Relaxed structures from a DFT study of Bi on N's site at the inversion domain boundary of the type IDB* on (10-10) in InN (P63mc)

They can include metastable forms and reference structures, such as a clean host or a free molecule. Learned potentials proposed many of the starting structures, and made any amorphous part.

A guest at one site (BiIn144N143), relaxed in r2SCAN:
288
Lattice="10.6427 0 0 0 11.4441 0 0 0 36.9844" pbc="T T T"
N 3.607 3.565 0.805
N 10.583 3.565 0.805
In 7.095 0.017 0.942
N 7.095 3.552 0.949
In 0.025 5.742 0.95
In 3.522 5.742 0.95
N 3.605 9.294 0.907
N 7.095 9.284 0.946
N 10.585 9.294 0.907
In 3.613 11.44 0.898
In 10.577 11.44 0.898
In 7.095 5.718 0.961
In 1.774 2.691 1.521
N 1.774 0.556 1.891
N 1.774 6.61 1.884
In 1.774 8.769 1.892
N 5.33 0.727 1.977
N 8.86 0.727 1.977
In 5.305 2.899 1.984
In 8.885 2.899 1.984
N 5.31 6.395 1.988
N 8.88 6.395 1.988
In 5.331 8.566 1.971
In 8.859 8.566 1.971
In 5.372 0.003 4.008
In 8.816 0.003 4.008
In 1.772 0.092 4.033
N 5.379 3.576 4.046
N 8.808 3.576 4.046
Bi 1.772 3.713 3.988
In 1.773 6.402 4.037
N 1.773 9.3 4.029
N 5.369 9.3 4.001
N 8.819 9.3 4.001
In 5.293 5.751 4.058
In 8.895 5.751 4.058
N 3.606 0.556 5.122
N 10.582 0.555 5.122
N 7.094 0.723 5.093
In 7.094 2.891 5.094
N 7.094 6.41 5.07
N 3.622 6.622 5.118
N 10.565 6.622 5.118
In 7.094 8.569 5.067
In 3.61 8.778 5.105
In 10.577 8.778 5.105
In 3.859 2.695 5.292
In 10.328 2.694 5.292
In 7.093 0.022 7.147
In 7.093 5.746 7.133
In 3.556 5.755 7.103
In 10.63 5.755 7.103
N 7.093 9.298 7.114
In 3.554 0.005 7.225
In 10.632 0.005 7.225
N 3.617 3.587 7.243
N 7.093 3.579 7.157
N 10.569 3.587 7.243
N 3.549 9.307 7.191
N 10.637 9.307 7.191
N 1.772 0.731 8.146
In 1.771 2.935 8.136
N 1.772 6.378 8.119
N 5.323 6.408 8.138
N 8.863 6.408 8.138
In 1.772 8.582 8.135
In 5.335 8.606 8.142
In 8.851 8.606 8.142
N 5.338 0.71 8.168
N 8.848 0.71 8.168
In 5.367 2.925 8.248
In 8.818 2.925 8.248
In 5.326 0.645 10.33
In 8.858 0.645 10.33
In 1.771 0.688 10.308
N 1.771 2.889 10.305
In 1.771 6.36 10.285
In 5.319 6.38 10.298
In 8.865 6.38 10.298
N 1.771 8.566 10.293
N 5.321 8.588 10.301
N 8.863 8.588 10.301
N 5.335 2.848 10.383
N 8.85 2.848 10.383
In 0.001 3.546 11.308
In 3.541 3.546 11.308
N 3.546 5.707 11.297
N 7.092 5.713 11.307
N 10.639 5.707 11.297
In 0.003 9.258 11.279
In 3.538 9.258 11.279
In 7.092 9.252 11.299
N 0.006 11.424 11.301
N 3.536 11.424 11.301
N 7.092 11.412 11.327
In 7.092 3.552 11.359
In 3.544 6.413 13.344
In 10.641 6.414 13.344
N 3.544 8.578 13.337
N 10.641 8.578 13.337
In -0.001 0.686 13.351
In 3.543 0.686 13.351
In 7.092 0.686 13.368
N 7.092 2.849 13.394
N 0.001 2.852 13.358
N 3.541 2.852 13.358
In 7.092 6.412 13.357
N 7.092 8.575 13.353
In 1.771 3.546 14.371
In 5.31 3.545 14.379
In 8.875 3.545 14.379
N 1.771 5.716 14.358
N 5.315 5.715 14.361
N 8.87 5.715 14.361
In 1.771 9.266 14.356
In 5.315 9.266 14.36
In 8.87 9.266 14.36
N 1.771 11.435 14.364
N 5.314 11.434 14.367
N 8.871 11.434 14.367
In 1.772 0.686 16.409
In 5.317 0.685 16.412
In 8.869 0.685 16.412
N 1.772 2.854 16.415
N 5.316 2.853 16.422
N 8.87 2.853 16.422
In 1.772 6.409 16.405
In 5.318 6.409 16.408
In 8.868 6.409 16.408
N 1.772 8.577 16.404
N 5.318 8.577 16.407
N 8.868 8.577 16.407
In 0 3.548 17.433
In 3.543 3.548 17.433
In 7.093 3.547 17.429
N -0.001 5.716 17.424
N 3.544 5.716 17.424
N 7.093 5.716 17.423
In -0.001 9.269 17.424
In 3.544 9.269 17.424
In 7.093 9.269 17.423
N 0 11.437 17.427
N 3.544 11.437 17.427
N 7.093 11.437 17.425
In 0 0.686 19.471
In 3.546 0.686 19.471
In 7.094 0.686 19.47
N 0 2.854 19.475
N 3.546 2.854 19.475
N 7.094 2.855 19.473
In -0.001 6.409 19.469
In 3.546 6.409 19.469
In 7.094 6.409 19.468
N -0.001 8.577 19.469
N 3.546 8.577 19.469
N 7.094 8.577 19.468
In 1.773 3.549 20.489
In 5.321 3.549 20.487
In 8.868 3.549 20.487
N 1.773 5.717 20.486
N 5.32 5.717 20.485
N 8.868 5.717 20.485
In 1.773 9.27 20.486
In 5.321 9.27 20.485
In 8.868 9.27 20.485
N 1.773 11.438 20.488
N 5.321 11.438 20.487
N 8.868 11.438 20.487
In 1.774 0.686 22.533
In 5.321 0.686 22.533
In 8.869 0.686 22.533
N 1.774 2.854 22.532
N 5.321 2.855 22.531
N 8.869 2.855 22.531
In 1.774 6.409 22.532
In 5.321 6.408 22.532
In 8.869 6.408 22.532
N 1.774 8.577 22.531
N 5.321 8.577 22.53
N 8.869 8.577 22.53
In 0.001 3.553 23.539
In 3.547 3.553 23.539
In 7.095 3.553 23.539
N 0 5.718 23.547
N 3.548 5.718 23.547
N 7.095 5.718 23.546
In 0 9.275 23.54
In 3.548 9.275 23.54
In 7.095 9.275 23.54
N 0 11.44 23.548
N 3.548 11.44 23.548
N 7.095 11.44 23.547
In 0.002 0.684 25.6
In 3.548 0.684 25.6
In 7.096 0.684 25.601
N 0.003 2.846 25.583
N 3.547 2.846 25.583
N 7.096 2.847 25.584
In 0.002 6.407 25.599
In 3.547 6.407 25.599
In 7.096 6.408 25.599
N 0.002 8.57 25.586
N 3.547 8.57 25.586
N 7.096 8.57 25.586
N 1.775 0.006 26.587
N 5.322 0.006 26.583
N 8.871 0.006 26.583
In 1.775 3.526 26.578
In 5.321 3.527 26.571
In 8.872 3.527 26.571
N 1.775 5.731 26.587
N 5.322 5.732 26.582
N 8.87 5.732 26.582
In 1.775 9.245 26.583
In 5.322 9.244 26.58
In 8.871 9.244 26.58
In 1.775 0.025 28.744
In 5.32 0.024 28.74
In 8.873 0.024 28.74
N 1.775 3.543 28.734
N 5.319 3.543 28.726
N 8.875 3.543 28.726
In 1.775 5.749 28.746
In 5.322 5.748 28.741
In 8.872 5.748 28.741
N 1.775 9.264 28.741
N 5.32 9.264 28.738
N 8.873 9.264 28.738
N 0.002 0.703 29.738
N 3.549 0.703 29.738
N 7.097 0.702 29.728
In 0.001 2.866 29.714
In 3.55 2.866 29.714
In 7.097 2.864 29.694
N 0.001 6.424 29.741
N 3.55 6.424 29.741
N 7.097 6.426 29.732
In 0.002 8.587 29.727
In 3.549 8.587 29.727
In 7.097 8.587 29.718
N 7.097 3.562 31.735
N 3.553 3.556 31.766
N 10.64 3.556 31.766
In 0 5.722 31.789
In 3.551 5.722 31.789
In 7.097 5.724 31.78
N 0.002 9.276 31.782
N 3.549 9.276 31.782
N 7.097 9.275 31.771
In 0.001 11.441 31.785
In 3.549 11.441 31.785
In 7.097 11.438 31.771
N 1.775 0.693 32.797
N 5.328 0.695 32.788
N 8.865 0.695 32.788
In 1.775 2.864 32.768
In 5.34 2.866 32.759
In 8.853 2.866 32.759
N 1.775 6.419 32.799
N 5.326 6.42 32.8
N 8.867 6.42 32.799
In 1.775 8.589 32.801
In 5.327 8.587 32.793
In 8.867 8.587 32.793
In 1.775 0.003 34.846
In 5.334 -0.001 34.832
In 8.858 -0.001 34.832
N 1.775 3.556 34.813
N 5.37 3.569 34.79
N 8.822 3.569 34.79
In 1.775 5.728 34.848
N 5.33 9.276 34.841
N 8.862 9.276 34.841
In 5.333 5.734 34.851
In 8.859 5.734 34.851
N 1.775 9.278 34.854
N 3.559 0.707 35.844
N 10.633 0.707 35.844
In 3.597 2.877 35.759
In 10.595 2.877 35.759
N 7.096 0.696 35.875
In 7.096 2.871 35.881
N 3.553 6.412 35.869
N 7.096 6.422 35.896
N 10.639 6.412 35.869
In 3.557 8.576 35.856
In 7.096 8.592 35.882
In 10.635 8.576 35.856

A guest at one site (BiIn144N143), relaxed in r2SCAN:
288
Lattice="10.6427 0 0 0 11.4441 0 0 0 36.9844" pbc="T T T"
In 3.868 11.274 0.732
In 10.337 11.274 0.733
In 7.103 0.019 0.928
N 3.631 3.74 0.905
N 10.574 3.74 0.905
In 3.617 5.899 0.915
In 10.587 5.899 0.915
N 3.613 9.132 0.906
N 10.591 9.132 0.906
N 7.102 9.291 0.935
N 7.102 3.533 0.951
In 7.102 5.695 0.951
N 5.39 0.701 1.984
N 8.814 0.701 1.984
In 5.302 2.874 1.968
In 8.902 2.874 1.968
In 1.781 3.518 1.988
N 1.781 6.424 1.998
N 5.376 6.421 2.023
N 8.828 6.421 2.023
In 5.378 8.569 2.017
In 8.826 8.569 2.017
In 1.781 8.661 1.997
Bi 1.781 0.829 2.051
In 5.307 0.026 4.045
In 8.89 0.026 4.046
N 5.314 3.522 4.038
N 8.883 3.522 4.038
N 5.333 9.297 4.047
N 8.864 9.297 4.047
N 1.778 3.734 4.142
In 5.335 5.694 4.056
In 8.863 5.694 4.056
In 1.778 5.893 4.135
N 1.777 9.13 4.137
In 1.777 11.264 4.523
N 7.099 0.679 5.076
In 7.099 2.841 5.059
In 0.028 2.865 5.071
In 3.526 2.865 5.071
N 3.608 6.418 5.12
N 7.099 6.41 5.081
N 10.59 6.418 5.12
In 3.617 8.561 5.119
In 7.099 8.583 5.073
In 10.58 8.561 5.119
N 3.613 0.693 5.228
N 10.584 0.693 5.228
In 7.095 0.003 7.135
N 3.552 3.55 7.138
N 10.638 3.55 7.138
N 7.095 3.558 7.111
In 7.096 5.723 7.138
N 7.095 9.279 7.123
In 3.557 5.709 7.166
In 10.634 5.709 7.166
N 3.559 9.29 7.157
N 10.632 9.29 7.157
In 3.596 0.009 7.268
In 10.595 0.009 7.267
In 1.774 2.884 8.137
In 5.332 2.888 8.136
In 8.858 2.888 8.136
N 1.774 6.401 8.134
N 5.33 6.395 8.148
N 8.861 6.395 8.148
In 1.774 8.605 8.13
In 5.334 8.599 8.144
In 8.856 8.599 8.144
N 1.774 0.673 8.176
N 5.372 0.686 8.197
N 8.819 0.686 8.197
In 1.769 0.682 10.332
In 5.334 0.686 10.342
In 8.848 0.686 10.341
N 1.769 2.885 10.299
N 5.319 2.891 10.301
N 8.862 2.891 10.301
In 1.769 6.393 10.298
In 5.32 6.387 10.307
In 8.861 6.387 10.307
N 1.769 8.6 10.291
N 5.321 8.594 10.301
N 8.86 8.594 10.301
In 3.543 3.56 11.286
In 7.091 3.561 11.294
In 10.638 3.56 11.285
N 3.541 5.722 11.298
N 7.091 5.721 11.31
N 10.64 5.722 11.298
In 3.544 9.276 11.279
In 7.091 9.273 11.293
In 10.637 9.276 11.279
N 3.548 11.441 11.31
N 7.091 11.435 11.339
N 10.633 11.441 11.31
N 3.541 2.868 13.339
N 7.089 2.868 13.347
N 10.636 2.868 13.339
In 3.54 6.426 13.345
In 10.637 6.426 13.345
N 3.541 8.591 13.335
N 7.089 8.589 13.346
N 10.636 8.591 13.335
In 3.542 0.702 13.355
In 7.089 0.703 13.374
In 10.635 0.702 13.355
In 7.089 6.425 13.354
N 1.767 0.004 14.361
N 5.311 0.004 14.37
N 8.866 0.004 14.37
In 1.767 3.558 14.355
In 5.313 3.559 14.358
In 8.864 3.559 14.358
N 1.767 5.727 14.356
N 5.312 5.728 14.358
N 8.865 5.728 14.358
In 1.767 9.28 14.352
In 5.313 9.279 14.357
In 8.864 9.279 14.357
In 1.766 0.698 16.406
In 5.312 0.698 16.412
In 8.863 0.698 16.412
N 1.767 2.866 16.401
N 5.314 2.866 16.404
N 8.862 2.866 16.404
In 1.766 6.42 16.401
In 5.313 6.419 16.404
In 8.863 6.419 16.404
N 1.767 8.588 16.399
N 5.313 8.587 16.403
N 8.862 8.587 16.403
N 3.538 0.003 17.422
N 7.088 0.003 17.422
N 10.637 0.003 17.422
In 3.539 3.558 17.42
In 7.088 3.558 17.42
In 10.636 3.558 17.42
N 3.539 5.726 17.419
N 7.088 5.726 17.419
N 10.636 5.726 17.419
In 3.539 9.279 17.419
In 7.088 9.279 17.419
In 10.636 9.279 17.419
In 3.541 0.695 19.466
In 7.089 0.695 19.466
In 10.637 0.695 19.466
N 3.542 2.863 19.465
N 7.089 2.863 19.465
N 10.637 2.863 19.465
In 3.541 6.417 19.464
In 7.089 6.417 19.464
In 10.637 6.417 19.464
N 3.541 8.585 19.463
N 7.089 8.585 19.463
N 10.637 8.585 19.463
N 1.768 0.001 20.479
N 5.315 0.001 20.48
N 8.863 0.001 20.48
In 1.768 3.556 20.481
In 5.315 3.556 20.481
In 8.863 3.556 20.481
N 1.768 5.724 20.48
N 5.315 5.724 20.48
N 8.863 5.724 20.481
In 1.768 9.277 20.479
In 5.315 9.277 20.479
In 8.863 9.277 20.479
In 1.771 0.691 22.524
In 5.318 0.691 22.526
In 8.866 0.691 22.526
N 1.771 2.86 22.525
N 5.318 2.86 22.526
N 8.866 2.86 22.526
In 1.771 6.413 22.527
In 5.318 6.412 22.527
In 8.866 6.413 22.527
N 1.771 8.581 22.523
N 5.318 8.581 22.524
N 8.866 8.581 22.524
N 7.092 -0.001 23.538
In 3.544 3.557 23.536
In 7.092 3.556 23.537
In 10.64 3.557 23.536
N 3.544 5.721 23.542
N 7.092 5.721 23.542
N 10.64 5.721 23.541
In 3.544 9.278 23.533
In 7.092 9.278 23.533
In 10.64 9.278 23.533
N 3.544 11.443 23.536
N 10.64 11.443 23.536
In 0.003 0.687 25.588
In 3.545 0.687 25.588
In 7.095 0.687 25.591
N 0.002 2.85 25.582
N 3.546 2.85 25.582
N 7.096 2.85 25.583
In 0.001 6.406 25.595
In 3.547 6.406 25.595
In 7.095 6.406 25.596
N 0.002 8.569 25.577
N 3.546 8.569 25.577
N 7.096 8.569 25.578
N 1.774 0.006 26.572
N 5.319 0.005 26.564
N 8.872 0.005 26.564
In 1.774 3.525 26.58
In 5.32 3.525 26.577
In 8.871 3.525 26.577
N 1.774 5.731 26.583
N 5.321 5.73 26.579
N 8.87 5.73 26.579
In 1.774 9.245 26.573
In 5.32 9.245 26.568
In 8.871 9.245 26.568
In 1.779 0.03 28.728
In 5.317 0.032 28.719
In 8.883 0.032 28.719
N 1.779 3.546 28.738
N 5.322 3.546 28.735
N 8.879 3.546 28.735
In 5.323 5.75 28.737
In 8.877 5.75 28.737
In 1.779 5.751 28.742
N 1.779 9.267 28.732
N 5.323 9.268 28.726
N 8.878 9.268 28.726
N 0.008 0.706 29.723
N 3.549 0.706 29.723
N 7.1 0.712 29.682
In 0.007 2.869 29.726
In 3.551 2.869 29.727
In 7.1 2.872 29.713
N 0.005 6.427 29.738
N 3.552 6.427 29.738
N 7.1 6.426 29.725
In 0.005 8.59 29.716
In 3.553 8.59 29.716
In 7.1 8.586 29.699
In 7.102 11.438 31.711
N 0.013 3.556 31.782
N 3.549 3.556 31.782
N 7.102 3.558 31.767
In 0.009 5.721 31.785
In 3.553 5.721 31.785
In 7.102 5.72 31.77
N 0.005 9.275 31.772
N 3.557 9.275 31.772
N 7.103 9.274 31.752
In 0.014 11.442 31.768
In 3.548 11.442 31.768
N 5.346 0.705 32.721
N 8.859 0.705 32.721
N 1.781 0.692 32.789
In 1.781 2.86 32.808
In 5.331 2.872 32.79
In 8.874 2.872 32.79
N 1.781 6.416 32.801
N 5.334 6.412 32.793
N 8.871 6.412 32.793
In 1.781 8.589 32.786
In 5.337 8.579 32.776
In 8.868 8.579 32.776
In 5.378 0.005 34.744
In 8.829 0.005 34.744
N 5.333 3.546 34.843
N 8.873 3.546 34.843
In 1.782 5.694 34.842
In 5.344 5.71 34.838
In 8.863 5.71 34.838
N 1.782 9.301 34.833
N 5.349 9.281 34.823
N 8.858 9.281 34.823
In 1.782 0.026 34.85
N 1.782 3.526 34.869
N 3.627 0.699 35.764
N 7.104 0.69 35.85
N 10.58 0.699 35.764
N 0.005 6.423 35.818
N 3.559 6.423 35.818
In 0.003 8.569 35.8
In 3.561 8.569 35.8
In 3.566 2.876 35.908
In 7.103 2.864 35.878
In 10.64 2.876 35.908
N 7.103 6.409 35.889
In 7.103 8.58 35.876

A guest at one site (BiIn144N143), relaxed in r2SCAN:
288
Lattice="10.6427 0 0 0 11.4441 0 0 0 36.9844" pbc="T T T"
Bi 0.003 3.698 0.909
N 3.599 9.286 0.933
N 7.05 9.286 0.933
In 3.601 11.433 0.936
In 7.047 11.433 0.936
In 0.003 0.079 0.959
N 3.612 3.564 0.973
N 7.036 3.564 0.972
In 3.524 5.737 0.987
In 7.124 5.738 0.987
In 0.003 6.387 0.967
N 0.003 9.286 0.959
N 1.835 0.549 2.05
N 8.813 0.549 2.05
N 5.324 0.71 2.02
In 5.324 2.882 2.029
N 5.324 6.397 2.004
In 5.324 8.558 2.004
In 1.84 8.764 2.041
In 8.808 8.764 2.041
N 1.853 6.605 2.05
N 8.795 6.605 2.05
In 2.09 2.691 2.223
In 8.559 2.691 2.222
In 1.788 5.74 4.032
In 8.861 5.74 4.032
In 5.324 0.001 4.066
N 5.324 3.554 4.091
In 5.324 5.729 4.063
N 1.781 9.288 4.123
N 5.324 9.274 4.051
N 8.868 9.288 4.123
In 1.783 11.435 4.143
In 8.866 11.435 4.143
N 1.849 3.563 4.177
N 8.8 3.563 4.177
N 0.003 0.721 5.107
N 3.57 0.7 5.118
N 7.078 0.7 5.118
In 0.003 2.887 5.083
N 0.003 6.388 5.069
N 3.554 6.41 5.095
N 7.095 6.41 5.095
In 0.003 8.554 5.092
In 3.565 8.571 5.096
In 7.084 8.571 5.096
In 3.599 2.866 5.192
In 7.05 2.866 5.192
N 0.003 3.563 7.145
In 0.003 5.725 7.135
N 0.003 9.288 7.132
N 3.556 9.284 7.142
N 7.093 9.284 7.142
In 0.003 0.01 7.16
In 3.56 0.001 7.172
In 7.089 0.001 7.172
N 3.567 3.578 7.215
N 7.082 3.578 7.215
In 3.552 5.738 7.154
In 7.097 5.738 7.154
N 1.779 0.682 8.145
N 8.87 0.682 8.145
N 1.771 6.408 8.131
N 5.325 6.411 8.145
N 8.878 6.408 8.131
In 1.775 8.612 8.132
In 5.325 8.611 8.148
In 8.874 8.612 8.132
N 5.325 0.684 8.168
In 1.77 2.891 8.152
In 5.325 2.894 8.21
In 8.88 2.891 8.152
In 5.325 0.645 10.326
In 1.777 0.657 10.305
In 8.872 0.657 10.305
N 1.775 2.861 10.309
N 8.874 2.861 10.309
In 1.775 6.38 10.291
In 5.325 6.38 10.302
In 8.874 6.38 10.291
N 1.776 8.586 10.291
N 5.325 8.587 10.305
N 8.873 8.586 10.291
N 5.325 2.848 10.353
In 0.003 3.541 11.291
In 3.543 3.542 11.3
In 7.106 3.542 11.3
N 0.003 5.705 11.292
N 3.547 5.705 11.293
N 7.102 5.705 11.293
In 0.003 9.261 11.28
In 3.547 9.258 11.286
In 7.102 9.258 11.286
N 0.003 11.423 11.298
N 3.544 11.419 11.306
N 7.105 11.419 11.306
In 0.003 0.686 13.344
In 3.548 0.686 13.349
In 7.101 0.686 13.349
N 0.003 2.851 13.343
N 3.547 2.851 13.35
N 7.102 2.851 13.35
In 0.003 6.409 13.339
In 3.549 6.408 13.342
In 7.1 6.408 13.342
N 0.003 8.574 13.334
N 3.549 8.572 13.339
N 7.099 8.572 13.339
In 1.774 3.543 14.359
In 5.324 3.542 14.356
In 8.875 3.543 14.359
N 1.775 5.712 14.352
N 5.324 5.711 14.351
N 8.874 5.712 14.352
In 1.775 9.264 14.352
In 5.324 9.264 14.351
In 8.873 9.264 14.352
N 1.774 11.432 14.357
N 5.324 11.433 14.355
N 8.874 11.432 14.357
In 1.776 0.683 16.401
In 5.324 0.683 16.4
In 8.872 0.683 16.401
N 1.775 2.851 16.404
N 5.324 2.851 16.402
N 8.872 2.851 16.404
In 1.776 6.406 16.398
In 5.324 6.406 16.397
In 8.872 6.406 16.398
N 1.776 8.574 16.399
N 5.324 8.574 16.398
N 8.872 8.574 16.399
In 0.003 3.545 17.418
In 3.55 3.545 17.416
In 7.098 3.545 17.416
N 0.003 5.713 17.414
N 3.55 5.713 17.414
N 7.098 5.713 17.414
In 0.003 9.266 17.416
In 3.55 9.266 17.415
In 7.098 9.266 17.415
N 0.003 11.434 17.417
N 3.55 11.435 17.416
N 7.098 11.435 17.416
In 0.002 0.684 19.461
In 3.55 0.684 19.46
In 7.098 0.684 19.46
N 0.002 2.852 19.461
N 3.55 2.852 19.46
N 7.098 2.852 19.46
In 0.002 6.407 19.459
In 3.55 6.406 19.459
In 7.098 6.406 19.459
N 0.002 8.575 19.46
N 3.55 8.575 19.46
N 7.097 8.575 19.46
In 1.776 3.546 20.474
In 5.324 3.546 20.474
In 8.872 3.546 20.474
N 1.776 5.715 20.475
N 5.324 5.715 20.475
N 8.871 5.715 20.475
In 1.776 9.268 20.476
In 5.324 9.268 20.476
In 8.871 9.268 20.476
N 1.776 11.436 20.477
N 5.324 11.436 20.477
N 8.871 11.436 20.477
In 1.775 0.684 22.523
In 5.323 0.684 22.523
In 8.872 0.684 22.523
N 1.774 2.852 22.517
N 5.323 2.853 22.518
N 8.873 2.852 22.517
In 1.775 6.407 22.522
In 5.323 6.407 22.522
In 8.872 6.407 22.522
N 1.775 8.575 22.521
N 5.323 8.576 22.522
N 8.872 8.575 22.521
In 0.002 3.551 23.529
In 3.548 3.551 23.523
In 7.099 3.551 23.523
N 0.002 5.716 23.539
N 3.549 5.716 23.535
N 7.098 5.716 23.535
In 0.002 9.273 23.533
In 3.548 9.274 23.53
In 7.098 9.274 23.53
N 0.002 11.438 23.541
N 3.549 11.438 23.537
N 7.098 11.438 23.537
In 0.002 0.682 25.594
In 3.548 0.681 25.59
In 7.099 0.681 25.59
N 0.002 2.845 25.574
N 3.546 2.844 25.566
N 7.101 2.844 25.566
In 0.002 6.406 25.593
In 3.546 6.408 25.587
In 7.1 6.408 25.587
N 0.002 8.568 25.579
N 3.546 8.569 25.575
N 7.1 8.569 25.575
In 5.323 3.531 26.542
N 1.776 0.005 26.58
N 5.323 0.002 26.569
N 8.871 0.005 26.58
In 1.777 3.527 26.563
In 8.87 3.527 26.563
N 1.776 5.731 26.579
N 5.323 5.736 26.568
N 8.87 5.731 26.579
In 1.775 9.243 26.575
In 5.323 9.239 26.566
In 8.871 9.243 26.575
In 1.776 0.019 28.738
In 5.323 0.015 28.725
In 8.871 0.019 28.738
N 1.78 3.537 28.719
N 5.323 3.54 28.688
N 8.867 3.537 28.719
In 1.777 5.744 28.739
In 5.323 5.744 28.727
In 8.869 5.744 28.739
N 1.776 9.259 28.735
N 5.323 9.257 28.723
N 8.871 9.259 28.735
N 0.002 0.695 29.734
N 3.554 0.696 29.725
N 7.092 0.696 29.725
In 0.002 2.859 29.69
In 3.566 2.86 29.68
In 7.081 2.86 29.68
N 0.002 6.42 29.734
N 3.554 6.42 29.733
N 7.093 6.42 29.733
In 0.002 8.583 29.723
In 3.553 8.581 29.715
In 7.093 8.581 29.715
N 0.002 3.547 31.741
N 3.598 3.561 31.718
N 7.048 3.561 31.718
In 0.002 5.716 31.783
In 3.561 5.722 31.786
In 7.086 5.722 31.785
N 0.002 9.268 31.783
N 3.558 9.266 31.77
N 7.089 9.266 31.77
In 0.002 11.434 31.783
In 3.561 11.43 31.769
In 7.085 11.43 31.769
In 1.825 2.869 32.683
In 8.822 2.869 32.683
N 1.786 0.698 32.773
N 5.323 0.688 32.805
N 8.861 0.698 32.773
In 5.323 2.863 32.807
N 1.78 6.403 32.798
N 5.323 6.413 32.825
N 8.867 6.403 32.798
In 1.785 8.568 32.784
In 5.323 8.583 32.81
In 8.862 8.568 32.784
N 1.837 3.555 34.716
N 8.811 3.555 34.715
N 1.834 9.282 34.821
N 8.814 9.282 34.821
In 1.842 11.428 34.812
In 8.805 11.429 34.812
In 5.324 0.006 34.857
N 5.324 3.541 34.861
In 1.751 5.731 34.864
In 5.324 5.707 34.875
In 8.896 5.731 34.864
N 5.324 9.274 34.86
In 0.002 2.68 35.427
N 0.002 0.545 35.803
N 0.002 6.599 35.799
In 0.002 8.758 35.807
N 3.559 0.715 35.891
N 7.089 0.715 35.891
In 3.534 2.888 35.896
In 7.114 2.888 35.896
N 3.539 6.384 35.902
N 7.108 6.385 35.902
In 3.56 8.556 35.886
In 7.087 8.556 35.887
